Relaxed surfaces of La10C4I15 (P-1)

Miller indices refer to the conventional cell with roughly a = 9.9 Å, b = 10.8 Å, c = 11.9 Å, alpha = 93.7°, beta = 114.4°, gamma = 109.3°. A slab's termination, or an adsorbate's site, needn't be the most stable one. Unless it was free, the lattice is the bulk crystal's, which may come from another functional.

A (001) slab (4 C, 15 I and 10 La atoms), relaxed in r2SCAN+rVV10:
29
Lattice="9.797 0 0 -3.5359 10.0968 0 0 0 26.8922" pbc="T T F"
I 5.946 5.737 7.918
I 0.305 7.233 9.061
I -0.895 3.026 9.668
La -2.667 7.991 9.816
I 4.042 8.884 10.302
La 6.164 4.374 10.779
I 3.05 4.687 11.153
I 2.183 0.335 11.503
La -0.273 5.5 11.667
C 7.112 6.626 11.701
La 8.91 0.919 12.343
I 5.755 1.749 12.779
C 7.123 5.745 12.799
La 4.691 7.021 12.998
I 1.379 7.593 13.446
La -1.934 8.164 13.894
I 0.537 3.339 14.113
C 5.431 9.44 14.093
La 7.179 4.169 14.549
C 5.442 8.56 15.191
La 3.03 9.685 15.225
I 4.11 4.754 15.389
I 3.243 0.402 15.74
La 0.128 0.715 16.113
I -1.285 6.302 16.59
La 5.424 7.194 17.076
I 7.188 2.062 17.225
I 2.452 7.952 17.831
I -3.188 9.448 18.974

A (100) slab (8 C, 30 I and 20 La atoms), relaxed in r2SCAN+rVV10 with the first 33 atoms held:
58
Lattice="10.698 0 0 -0.7496 11.7628 0 0 0 33.0707" pbc="T T F"
La 8.63 4.231 12.191
C 3.044 4.69 12.286
C 7.139 6.017 12.585
La 1.553 6.476 12.68
C 6.298 7.116 12.827
La 4.927 8.988 13.245
I -0.463 9.183 13.235
I 2.789 11.617 13.617
La 2.043 2.722 13.725
La 5.117 4.992 14.141
I 7.051 2.298 14.243
La 8.134 7.222 14.745
I -0.257 4.825 14.888
I 3.137 7.355 15.37
I 6.733 9.993 15.706
I 0.225 0.849 16.02
I 3.472 3.217 16.535
I 6.72 5.585 17.051
I 10.16 8.203 17.365
I 3.058 10.842 17.701
I 7.202 1.609 18.182
La 8.758 10.975 18.326
I -0.107 4.136 18.827
La 1.828 1.441 18.93
La 4.902 3.711 19.345
I 3.405 6.579 19.454
I 6.658 9.013 19.835
La 1.268 9.208 19.826
C -0.103 11.081 20.244
La 4.642 11.721 20.391
C 10.504 0.417 20.486
C 3.901 1.744 20.785
La 9.013 2.203 20.88
I 3.557 5.218 7.922
I 3.439 0.807 9.147
I 7.059 3.391 9.469
I -0.28 5.934 9.907
La 2.107 3.526 10.137
I 3.153 8.416 10.607
La 5.049 5.707 10.783
I 6.64 10.773 11.084
La 8.122 7.912 11.219
I -0.058 1.547 11.567
La 5.254 1.718 11.594
C 3.895 3.593 12.047
C 3.058 2.845 21.024
La 1.713 4.74 21.475
I 7.01 4.885 21.464
I -0.468 7.341 21.823
La 8.808 10.235 21.938
La 1.861 0.7 22.38
I 3.077 9.774 22.426
La 4.837 2.942 22.934
I 7.204 0.544 23.095
I -0.135 3.12 23.557
I 3.529 5.674 23.892
I -0.543 10.731 24.654
I 3.502 1.304 25.169

A (10-1) slab (8 C, 30 I and 20 La atoms), relaxed in r2SCAN+rVV10 with the first 35 atoms held:
58
Lattice="10.698 0 0 -3.9877 11.1056 0 0 0 34.0397" pbc="T T F"
I 7.046 9.175 12.176
C 0.429 2.144 12.288
La 2.048 9.727 12.499
La 1.424 4.552 12.855
C 7.031 1.028 13.067
I 7.125 5.103 13.179
La 1.92 0.649 13.341
C 7.872 0.108 13.714
I 3.449 7.148 13.898
La 9.105 2.602 14.094
I 3.73 3.041 14.722
La 5.255 9.643 14.816
I -0.052 9.518 14.966
La 6.03 0.764 15.49
I 0.009 5.15 15.619
I 0.341 0.86 16.152
I 7.393 7.595 16.505
I 7.46 3.173 17.02
I 3.539 9.856 17.535
I 3.881 5.485 17.887
I 4.213 1.195 18.421
La -1.809 5.581 18.55
I 0.286 7.933 19.074
La 5.677 7.808 19.224
I 0.491 3.304 19.318
La 5.815 3.743 19.946
I -3.215 10.303 20.142
C 7.048 6.237 20.325
La 2.302 5.696 20.699
I 7.795 1.242 20.861
C 7.888 5.317 20.973
La 2.798 1.794 21.184
La -1.814 7.724 21.541
C 3.793 4.201 21.752
I 3.886 8.275 21.864
I -0.072 4.217 7.811
I 7.123 2.298 9.182
I 3.595 9.223 9.788
La 1.383 2.391 9.946
I 3.508 4.709 10.334
I 3.702 0.116 10.539
La 8.943 4.594 10.529
La 9.024 0.589 11.321
I 0.03 7.118 11.411
C -0.425 3.065 11.644
La 5.524 2.507 12.017
La -1.337 3.812 22.027
C 4.639 3.271 22.396
I 0.236 10.317 22.518
La 5.858 5.784 22.818
I 0.494 6.179 23.422
La 5.959 1.707 23.51
I 0.66 1.595 23.637
La 2.861 3.925 24.194
I 7.46 8.274 24.223
I 7.809 3.972 24.85
I 4.19 6.302 25.628
I 4.211 1.8 26.137

A (101) slab (8 C, 30 I and 20 La atoms), relaxed in r2SCAN+rVV10 with the first 37 atoms held:
58
Lattice="10.698 0 0 2.4884 18.0106 0 0 0 31.0436" pbc="T T F"
La 1.17 5.816 12.116
C 6.282 6.181 12.409
I 6.369 10.248 12.626
La 5.281 3.774 12.795
La 11.378 9.634 12.893
I 10.289 3.161 13.063
I 5.938 14.535 13.175
C 10.377 7.227 13.279
La 4.791 7.592 13.573
I 3.463 1.062 13.985
C 9.536 8.095 13.995
La 8.355 5.606 14.198
I 9.882 12.138 14.296
I 9.534 16.731 14.676
I 2.981 5.117 14.787
La 8.165 9.572 15.219
I 2.775 9.75 15.3
La 4.537 16.565 15.293
I 6.71 2.935 15.522
I 2.436 14.131 15.743
La 11.372 7.316 15.751
La 7.744 14.309 15.824
I 10.44 0.754 16.256
I 6.375 7.15 16.368
I 6.027 11.743 16.748
La 5.066 0.264 16.846
C 6.373 15.786 17.048
I 9.958 4.809 17.059
La 11.118 16.289 17.471
C 5.532 16.654 17.764
I 9.971 9.347 17.868
I 3.131 2.71 17.981
La 8.14 2.096 18.249
La 4.531 14.247 18.15
I 9.54 13.634 18.418
C 9.627 17.7 18.635
La 1.553 0.054 18.928
I 6.688 4.147 7.841
I 6.694 8.577 8.715
I 10.311 6.171 9.317
La 5.348 6.105 9.954
I 10.015 10.402 10.242
I 3.15 3.709 10.357
La 8.418 3.805 10.468
I 2.984 8.306 10.892
I 6.723 1.312 11.371
La 8.346 7.838 11.472
C 7.127 5.308 11.697
C 6.286 0.554 19.348
La 7.607 16.105 19.505
I 6.683 4.535 19.716
I 2.264 15.488 20.184
La 4.981 2.032 20.582
I 10.258 2.134 20.721
La 10.569 17.732 21.073
I 5.614 17.612 21.73
I 9.106 15.217 22.264
I 6.713 1.637 23.21
